Relaxed surfaces of ZrCr2O8 (P-3m1)

Miller indices refer to the conventional cell with roughly a = 5.7 Å, c = 5.9 Å. A slab's termination, or an adsorbate's site, needn't be the most stable one. Unless it was free, the lattice is the bulk crystal's, which may come from another functional.

A (0001) slab (4 Cr, 16 O and 2 Zr atoms), relaxed in r2SCAN:
22
Lattice="5.6793 0 0 -2.8397 4.9185 0 0 0 27.5412" pbc="T T F"
O 2.84 1.639 7.521
Cr 2.84 1.639 9.077
O 1.476 0.852 9.624
O 4.203 0.852 9.624
O 2.84 3.214 9.624
Zr 0 0 10.806
O 0 1.711 11.987
O -1.358 4.063 11.987
O 1.358 4.063 11.987
Cr 0 3.279 12.539
O 2.84 1.639 13.435
O 0 3.279 14.106
Cr 2.84 1.639 15.002
O 1.482 0.855 15.554
O 4.198 0.855 15.554
O 2.84 3.208 15.554
Zr 0 0 16.735
O 0 1.704 17.917
O -1.364 4.066 17.917
O 1.364 4.066 17.917
Cr 0 3.279 18.465
O 0 3.279 20.02
